Relaxed surfaces of Cu (Fm-3m)

Miller indices refer to the conventional cell with roughly a = 3.6 Å. A slab's termination, or an adsorbate's site, needn't be the most stable one. Unless it was free, the lattice is the bulk crystal's, which may come from another functional.

A (111) slab (Cu8), relaxed in PBEsol:
8
Lattice="2.5196 0 0 -1.2598 2.182 0 0 0 28.5407" pbc="T T F"
Cu 0 0 7.08
Cu 0 1.455 9.119
Cu 1.26 0.727 11.175
Cu 0 0 13.241
Cu 0 1.455 15.299
Cu 1.26 0.727 17.366
Cu 0 0 19.422
Cu 0 1.455 21.46

A (100) slab (Cu9), relaxed in PBEsol:
9
Lattice="2.5196 0 0 0 2.5196 0 0 0 28.393" pbc="T T F"
Cu 0 0 7.101
Cu 1.26 1.26 8.831
Cu 0 0 10.624
Cu 1.26 1.26 12.41
Cu 0 0 14.196
Cu 1.26 1.26 15.983
Cu 0 0 17.769
Cu 1.26 1.26 19.562
Cu 0 0 21.292

A (311) slab (Cu14), relaxed in PBEsol:
14
Lattice="2.5196 0 0 -1.2598 4.1783 0 0 0 28.1067" pbc="T T F"
Cu 1.257 4.175 7.174
Cu -0.002 2.275 8.102
Cu 1.257 0.399 9.222
Cu 1.257 2.662 10.288
Cu -0.002 0.76 11.361
Cu -0.001 3.038 12.445
Cu 1.26 1.139 13.51
Cu 1.26 3.419 14.597
Cu 0.001 1.52 15.662
Cu 0.002 3.798 16.746
Cu 1.263 1.896 17.819
Cu 1.262 4.159 18.885
Cu 0.002 2.283 20.004
Cu 1.262 0.383 20.933

A (221) slab (Cu26), relaxed in PBEsol:
26
Lattice="2.5196 0 0 0 7.5588 0 0 0 28.9869" pbc="T T F"
Cu 0 0.041 7.193
Cu 1.26 2.108 7.7
Cu 0 4.186 8.25
Cu 1.26 6.252 8.816
Cu 0 0.826 9.478
Cu 1.26 2.949 10.039
Cu 0 5.046 10.628
Cu 1.26 7.129 11.229
Cu 0 1.682 11.819
Cu 1.26 3.782 12.409
Cu 0 5.878 13.014
Cu 1.26 0.421 13.602
Cu 0 2.522 14.196
Cu 1.26 4.616 14.791
Cu 0 6.718 15.385
Cu 1.26 1.261 15.973
Cu 0 3.357 16.578
Cu 1.26 5.457 17.168
Cu 0 0.01 17.758
Cu 1.26 2.093 18.358
Cu 0 4.19 18.948
Cu 1.26 6.313 19.509
Cu 0 0.887 20.171
Cu 1.26 2.953 20.737
Cu 0 5.031 21.287
Cu 1.26 7.098 21.794

A (211) slab (Cu21), relaxed in PBEsol:
21
Lattice="2.5196 0 0 0 6.1717 0 0 0 28.6869" pbc="T T F"
Cu 0 6.129 7.203
Cu 1.26 4.109 7.829
Cu 0 2.074 8.481
Cu 1.26 0.029 9.279
Cu 0 4.111 9.987
Cu 1.26 2.06 10.701
Cu 0 6.169 11.44
Cu 1.26 4.111 12.165
Cu 0 2.056 12.887
Cu 1.26 0 13.618
Cu 0 4.114 14.343
Cu 1.26 2.057 15.069
Cu 0 0.001 15.8
Cu 1.26 4.118 16.522
Cu 0 2.06 17.247
Cu 1.26 6.169 17.985
Cu 0 4.118 18.7
Cu 1.26 2.028 19.408
Cu 0 6.155 20.206
Cu 1.26 4.12 20.858
Cu 0 2.1 21.484

A (221) slab (Cu52), relaxed in PBEsol:
52
Lattice="2.5196 0 0 0 15.1176 0 0 0 29.5807" pbc="T T F"
Cu 0 0.054 7.201
Cu 1.26 2.122 7.71
Cu 1.26 9.686 7.775
Cu 0 4.194 8.282
Cu 0 11.758 8.259
Cu 1.26 6.279 8.829
Cu 1.26 13.818 8.825
Cu 0 8.346 9.401
Cu 0 0.829 9.486
Cu 1.26 2.944 10.055
Cu 1.26 10.486 10.055
Cu 0 5.054 10.626
Cu 0 12.597 10.631
Cu 1.26 7.148 11.213
Cu 1.26 14.684 11.236
Cu 0 1.679 11.828
Cu 0 9.232 11.813
Cu 1.26 3.789 12.409
Cu 1.26 11.335 12.412
Cu 0 5.889 12.998
Cu 0 13.43 13.017
Cu 1.26 0.417 13.607
Cu 1.26 7.981 13.601
Cu 0 2.524 14.194
Cu 0 10.076 14.196
Cu 1.26 4.628 14.783
Cu 1.26 12.169 14.798
Cu 0 6.721 15.385
Cu 0 14.273 15.387
Cu 1.26 1.263 15.974
Cu 1.26 8.816 15.979
Cu 0 3.368 16.564
Cu 0 10.908 16.583
Cu 1.26 5.462 17.168
Cu 1.26 13.008 17.172
Cu 0 0 17.753
Cu 0 7.565 17.768
Cu 1.26 2.114 18.345
Cu 1.26 9.649 18.367
Cu 0 4.201 18.95
Cu 0 11.743 18.955
Cu 1.26 6.311 19.526
Cu 1.26 13.854 19.526
Cu 0 0.851 20.095
Cu 0 8.452 20.179
Cu 1.26 2.98 20.756
Cu 1.26 10.518 20.751
Cu 0 5.039 21.322
Cu 0 12.603 21.298
Cu 1.26 7.111 21.806
Cu 1.26 14.676 21.871
Cu 0 1.626 22.38

A (331) slab (Cu19), relaxed in PBEsol:
19
Lattice="2.5196 0 0 1.2598 5.4913 0 0 0 28.8544" pbc="T T F"
Cu 2.52 0.018 7.189
Cu 1.26 2.027 7.889
Cu 2.52 4.011 8.67
Cu 2.52 0.574 9.54
Cu 1.26 2.609 10.338
Cu 2.52 4.621 11.153
Cu 2.52 1.158 11.97
Cu 1.26 3.18 12.794
Cu 2.52 5.202 13.607
Cu 2.52 1.734 14.427
Cu 1.26 3.758 15.248
Cu 1.26 0.289 16.061
Cu 2.52 2.31 16.884
Cu 1.26 4.338 17.701
Cu 1.26 0.859 18.516
Cu 2.52 2.894 19.314
Cu 1.26 4.948 20.185
Cu 1.26 1.442 20.965
Cu 2.52 3.45 21.666
